Relaxed crystal structures

Ba2IrO6 (Fm-3m), relaxed in r2SCAN:
{"group": "Fm-3m", "cell": {"a": 8.176}, "sites": [["Ba", "8c", 0.25, 0.25, 0.25], ["Ir", "4a", 0, 0, 0], ["O", "24e", 0.2281, 0, 0]]}

RbW2O6 (Cmmm), relaxed in r2SCAN:
{"group": "Cmmm", "cell": {"a": 3.747, "b": 18.569, "c": 3.804}, "sites": [["Rb", "2c", 0.5, 0, 0.5], ["W", "4i", 0, 0.1736, 0], ["O", "4i", 0, 0.0795, 0], ["O", "4j", 0, 0.1804, 0.5], ["O", "4i", 0, 0.2975, 0]]}

RbW2O6 (Cmmm), relaxed in HSE06:
{"group": "Cmmm", "cell": {"a": 3.748, "b": 18.684, "c": 3.792}, "sites": [["Rb", "2c", 0.5, 0, 0.5], ["W", "4i", 0, 0.1745, 0], ["O", "4i", 0, 0.0814, 0], ["O", "4j", 0, 0.1814, 0.5], ["O", "4i", 0, 0.2973, 0]]}

CsW2O6 (Cmmm), relaxed in r2SCAN:
{"group": "Cmmm", "cell": {"a": 3.775, "b": 19.027, "c": 3.815}, "sites": [["Cs", "2c", 0.5, 0, 0.5], ["W", "4i", 0, 0.1764, 0], ["O", "4i", 0, 0.0845, 0], ["O", "4j", 0, 0.1827, 0.5], ["O", "4i", 0, 0.2963, 0]]}

CsMo2O6 (Cmmm), relaxed in r2SCAN:
{"group": "Cmmm", "cell": {"a": 3.762, "b": 18.903, "c": 3.808}, "sites": [["Cs", "2c", 0.5, 0, 0.5], ["Mo", "4i", 0, 0.1756, 0], ["O", "4i", 0, 0.084, 0], ["O", "4j", 0, 0.1819, 0.5], ["O", "4i", 0, 0.297, 0]]}

RbMo2O6 (Cmmm), relaxed in r2SCAN:
{"group": "Cmmm", "cell": {"a": 3.728, "b": 18.466, "c": 3.798}, "sites": [["Rb", "2c", 0.5, 0, 0.5], ["Mo", "4i", 0, 0.1727, 0], ["O", "4i", 0, 0.0789, 0], ["O", "4j", 0, 0.1794, 0.5], ["O", "4i", 0, 0.2981, 0]]}

TlW2O6 (Cmmm), relaxed in r2SCAN:
{"group": "Cmmm", "cell": {"a": 3.735, "b": 18.543, "c": 3.8}, "sites": [["Tl", "2c", 0.5, 0, 0.5], ["W", "4i", 0, 0.1733, 0], ["O", "4i", 0, 0.0788, 0], ["O", "4j", 0, 0.1797, 0.5], ["O", "4i", 0, 0.2972, 0]]}

CsRe2O6 (Cmmm), relaxed in r2SCAN:
{"group": "Cmmm", "cell": {"a": 3.824, "b": 18.862, "c": 3.765}, "sites": [["Cs", "2c", 0.5, 0, 0.5], ["Re", "4i", 0, 0.1791, 0], ["O", "4i", 0, 0.0853, 0], ["O", "4j", 0, 0.1835, 0.5], ["O", "4i", 0, 0.2925, 0]]}

KW2O6 (Cmmm), relaxed in r2SCAN:
{"group": "Cmmm", "cell": {"a": 3.727, "b": 18.369, "c": 3.798}, "sites": [["K", "2c", 0.5, 0, 0.5], ["W", "4i", 0, 0.1722, 0], ["O", "4i", 0, 0.077, 0], ["O", "4j", 0, 0.1791, 0.5], ["O", "4i", 0, 0.2979, 0]]}

RbW2O6 (Pmma), relaxed in r2SCAN:
{"group": "Pmma", "cell": {"a": 10.484, "b": 3.827, "c": 6.215}, "sites": [["Rb", "2e", 0.25, 0, 0.1752], ["W", "4j", 0.0714, 0.5, 0.7164], ["O", "2b", 0, 0.5, 0], ["O", "2f", 0.25, 0.5, 0.7806], ["O", "4i", 0.0724, 0, 0.7235], ["O", "4j", 0.1009, 0.5, 0.4079]]}
